Relaxed structures from a DFT study of an O vacancy holding one H in amorphous In-Ga-Zn oxide (In:Ga:Zn = 4:2:3)

They can include metastable forms and reference structures, such as a clean host or a free molecule. Learned potentials proposed many of the starting structures, and made any amorphous part.

A periodic cell (Ga16HIn32O95Zn24, charge +1), relaxed in r2SCAN:
168
Lattice="13.0345 0 0 0 13.0345 0 0 0 13.0345" pbc="T T T"
Zn 8.847 0.091 0.005
In 12.522 6.419 0.204
O 10.772 7.739 0.344
In 8.21 4.207 0.387
O 12.813 4.341 0.419
O 0.202 1.143 0.627
O 5.779 0.296 0.787
O 7.682 8.502 0.798
In 3.256 5.522 0.943
O 8.205 11.509 0.919
O 6.306 3.371 1.004
Zn 9.1 7.042 0.98
Zn 1.8 8.545 1.298
O 4.81 10.043 1.437
In 11.871 12.669 1.444
O 3.19 0.957 1.65
O 8.402 1.292 1.565
Ga 6.641 1.656 1.632
Zn 11.437 9.088 1.591
O 12.419 10.714 1.683
In 6.226 11.507 1.721
Ga 1.464 0.808 1.799
O 0.037 7.802 1.779
O 11.366 2.62 2.067
O 8.685 5.424 2.072
O 3.015 7.235 2.161
O 2.093 10.153 2.303
H 11.631 5.766 2.418
O 3.418 4.12 2.466
Zn 12.24 4.228 2.53
Zn 5.282 3.88 2.629
Zn 7.856 8.956 2.694
Zn 9.227 11.329 2.715
O 9.896 9.399 2.799
In 9.772 1.759 3.034
O 0.574 12.815 3.01
Ga 0.638 10.826 3.122
O 10.5 12.742 3.081
Zn 3.773 10.385 3.178
Zn 4.26 0.713 3.34
O 5.785 1.92 3.267
O 7.44 10.765 3.331
O 4.964 11.946 3.481
In 0.028 6.843 3.649
Ga 7.832 5.62 3.674
O 7.483 7.486 3.802
O 0.588 4.846 3.925
Ga 3.273 7.607 3.927
O 6.237 4.773 4.046
O 8.511 3.058 4.24
In 2.591 4.124 4.33
O 4.352 8.979 4.485
O 12.648 10.105 4.503
O 1.534 7.855 4.711
In 10.72 9.29 4.736
Zn 1.277 0.201 4.835
O 3.075 0.85 4.835
Zn 6.251 11.135 4.777
O 2.069 11.197 4.811
O 10.797 1.782 4.91
O 3.439 6.047 4.939
O 11.497 7.357 4.885
In 6.53 2.627 5.118
O 9.882 11.108 5.333
O 4.294 3.349 5.43
Ga 9.909 3.293 5.449
O 11.136 4.666 5.435
O 8.579 5.753 5.381
In 11.125 12.806 5.371
Ga 7.64 7.832 5.612
O 1.49 2.989 5.724
Zn 3.493 12.103 5.721
In 5.18 5.323 5.929
Ga 10.307 6.347 5.885
In 1.227 9.611 5.86
O 7.082 9.649 5.966
O 13.014 13.02 6.143
O 6.997 0.892 6.24
In 13.032 4.294 6.228
O 9.404 8.236 6.219
O 5.127 11.38 6.382
O 6.133 7.171 6.497
Zn 2.46 6.791 6.592
In 5.048 9.105 6.574
In 3.135 2.049 6.737
O 6.536 3.894 6.806
In 8.631 10.733 6.925
O 2.926 8.698 6.995
O 9.262 3.239 7.179
O 10.289 0.045 7.303
Zn 8.127 5.061 7.268
O 0.985 5.802 7.336
O 2.92 13.005 7.443
O 0.44 10.416 7.599
In 8.55 1.179 7.677
O 3.916 5.722 7.651
O 9.848 6.072 7.688
In 5.693 12.925 7.72
In 1.033 12.359 7.879
O 4.858 1.876 8.087
O 12.212 3.734 8.122
O 7.765 12.18 8.245
Ga 9.923 7.93 8.323
O 11.776 7.917 8.372
O 9.363 9.751 8.544
O 2.277 2.778 8.597
Ga 6.095 3.335 8.6
Ga 10.469 3.661 8.587
Zn 2.562 4.723 8.616
O 5.123 9.309 8.738
Ga 11.235 0.398 8.862
O 7.022 5.142 8.892
O 0.009 0.648 9.133
In 3.029 8.946 9.089
Zn 12.801 9.42 9.063
O 7.302 2.024 9.205
In 13.007 6.429 9.239
O 10.207 1.861 9.287
Zn 0.429 2.76 9.262
In 5.186 6.18 9.306
O 1.203 8.135 9.725
O 5.177 12.454 9.688
Zn 3.727 2.09 9.797
O 4.76 4.065 9.825
O 2.333 10.855 9.801
O 1.217 4.911 10.002
In 8.812 11.303 10.006
O 10.751 12.074 9.952
O 9.682 4.305 10.06
O 3.647 7.22 10.15
O 9.422 7.533 10.081
Ga 6.09 9.14 10.29
Ga 3.522 12.11 10.373
In 8.306 5.813 10.454
O 6.592 7.313 10.477
Zn 6.424 0.594 10.637
In 8.776 2.452 10.796
O 2.677 0.706 10.898
O 12.344 9.826 10.91
O 7.31 10.302 10.969
O 8.221 0.324 11.208
Zn 0.715 0.655 11.232
O 12.164 6.695 11.207
O 0.054 2.512 11.255
In 10.849 8.362 11.305
O 5.083 1.798 11.398
Zn 2.174 7.401 11.35
O 7.31 3.858 11.508
Zn 1.146 10.389 11.488
Ga 11.46 11.501 11.572
O 9.963 10.293 11.828
In 1.31 4.151 11.917
O 5.139 8.963 11.899
O 0.199 12.014 11.94
In 5.248 3.854 11.971
O 3.833 11.706 12.188
O 8.17 6.157 12.536
O 2.307 9.165 12.506
O 9.707 2.927 12.64
O 3.192 3.716 12.638
In 6.317 7.356 12.653
Zn 8.242 10.017 12.704
In 3.976 0.714 12.765
O 1.647 6.22 12.768
O 10.788 12.989 12.765
Ga 3.979 9.992 12.858
In 11.701 2.556 12.975
O 5.097 5.76 13.021

A periodic cell (Ga16HIn32O95Zn24, charge +1), relaxed in HSE06:
168
Lattice="13.0345 0 0 0 13.0345 0 0 0 13.0345" pbc="T T T"
Zn 8.814 0.072 -0.001
In 12.555 6.419 0.241
O 10.779 7.692 0.348
In 8.207 4.175 0.389
O 12.856 4.356 0.426
O 0.099 1.147 0.68
O 5.763 0.298 0.827
O 7.692 8.476 0.773
O 8.154 11.492 0.906
O 6.307 3.363 1.021
In 3.276 5.518 0.957
Zn 9.093 7.001 0.955
Zn 1.837 8.518 1.305
In 11.806 12.661 1.433
O 4.776 10.064 1.453
O 3.144 0.931 1.617
O 8.396 1.301 1.568
Zn 11.398 9.059 1.576
O 12.355 10.703 1.61
Ga 1.425 0.751 1.749
Ga 6.636 1.654 1.655
In 6.195 11.503 1.733
O 0.048 7.816 1.795
O 11.312 2.706 2.065
O 8.676 5.391 2.062
O 3.043 7.221 2.183
O 2.068 10.13 2.32
H 11.648 5.811 2.392
O 3.41 4.134 2.488
Zn 5.272 3.866 2.646
Zn 12.246 4.258 2.576
Zn 7.846 8.959 2.665
Zn 9.19 11.35 2.693
O 9.883 9.429 2.788
In 9.76 1.795 3.028
Ga 0.557 10.768 3.019
O 0.571 12.736 2.958
O 10.468 12.768 3.072
Zn 3.726 10.419 3.224
Zn 4.23 0.724 3.338
O 5.777 1.917 3.287
O 7.421 10.763 3.324
O 4.951 11.962 3.482
Ga 7.818 5.609 3.655
In 0.045 6.876 3.667
O 7.449 7.468 3.747
O 0.589 4.885 3.938
Ga 3.292 7.611 3.943
O 6.232 4.766 4.054
O 8.504 3.056 4.255
In 2.589 4.153 4.346
O 4.353 8.99 4.501
O 12.676 10.084 4.465
O 1.554 7.864 4.728
In 10.726 9.321 4.701
Zn 1.31 0.072 4.769
O 3.057 0.864 4.845
Zn 6.217 11.137 4.77
O 10.787 1.823 4.892
O 11.514 7.39 4.879
O 2.162 11.189 4.853
O 3.445 6.056 4.96
In 6.528 2.64 5.127
O 8.59 5.734 5.343
Ga 9.903 3.336 5.45
O 4.29 3.358 5.439
O 9.922 11.13 5.369
In 11.095 12.863 5.369
O 11.134 4.708 5.478
Ga 7.61 7.849 5.542
O 1.506 3.08 5.769
Ga 10.275 6.412 5.849
In 1.257 9.631 5.841
Zn 3.517 12.149 5.803
In 5.179 5.323 5.937
O 7.046 9.653 5.941
O 9.368 8.284 6.059
O 13.004 13.005 6.059
O 7.018 0.922 6.251
In 13.022 4.337 6.263
O 5.152 11.409 6.418
O 6.135 7.173 6.454
Zn 2.47 6.798 6.61
In 5.047 9.101 6.582
In 3.12 2.064 6.735
O 6.535 3.904 6.809
In 8.624 10.662 6.885
O 2.939 8.702 7.01
O 9.278 3.252 7.187
O 10.321 0.129 7.301
Zn 8.12 5.086 7.263
O 0.989 5.821 7.372
O 2.854 0.013 7.464
O 9.779 6.182 7.646
O 0.467 10.43 7.582
In 8.563 1.188 7.67
O 3.934 5.724 7.668
In 5.758 12.943 7.725
In 0.968 12.399 7.804
O 4.861 1.87 8.07
O 12.208 3.732 8.137
O 7.821 12.149 8.204
Ga 9.936 7.904 8.412
O 11.782 7.907 8.45
O 9.324 9.684 8.51
O 2.287 2.783 8.607
Ga 6.098 3.328 8.595
Ga 10.475 3.611 8.607
Zn 2.559 4.723 8.609
O 5.143 9.283 8.736
Ga 11.219 0.393 8.891
O 7.022 5.142 8.9
O 13.025 0.645 9.12
In 3.059 8.932 9.094
Zn 12.842 9.424 9.056
O 7.309 2.015 9.184
O 10.206 1.852 9.329
Zn 0.443 2.791 9.284
In 5.186 6.154 9.332
In 0.013 6.447 9.284
O 1.235 8.137 9.731
O 5.187 12.471 9.666
Zn 3.733 2.062 9.784
O 4.783 4.052 9.836
O 2.389 10.802 9.844
O 10.74 12.033 9.931
O 9.664 4.301 10.039
O 1.224 4.904 10.017
In 8.822 11.246 9.964
O 3.672 7.222 10.164
O 9.445 7.501 10.154
Ga 6.097 9.116 10.293
Ga 3.545 12.097 10.362
In 8.299 5.794 10.463
O 6.593 7.295 10.486
Zn 6.419 0.603 10.64
In 8.767 2.445 10.804
O 2.689 0.676 10.898
O 12.359 9.818 10.911
O 7.317 10.294 10.935
O 8.208 0.35 11.213
Zn 0.718 0.646 11.183
O 12.219 6.697 11.248
O 0.083 2.516 11.283
In 10.896 8.338 11.33
O 5.069 1.791 11.417
Zn 2.207 7.422 11.375
O 7.303 3.816 11.524
Zn 1.159 10.399 11.486
Ga 11.453 11.472 11.566
O 9.965 10.24 11.797
In 1.335 4.166 11.928
O 5.173 8.958 11.918
O 0.191 12.023 11.918
In 5.247 3.839 11.981
O 3.885 11.698 12.173
O 8.146 6.111 12.534
O 2.327 9.174 12.522
O 9.728 2.939 12.624
O 3.201 3.738 12.649
In 6.322 7.331 12.652
Zn 8.24 10.008 12.682
In 3.989 0.683 12.765
O 1.678 6.231 12.792
O 10.739 12.882 12.757
Ga 4 9.989 12.855
In 11.715 2.63 12.995
O 5.102 5.75 13.022
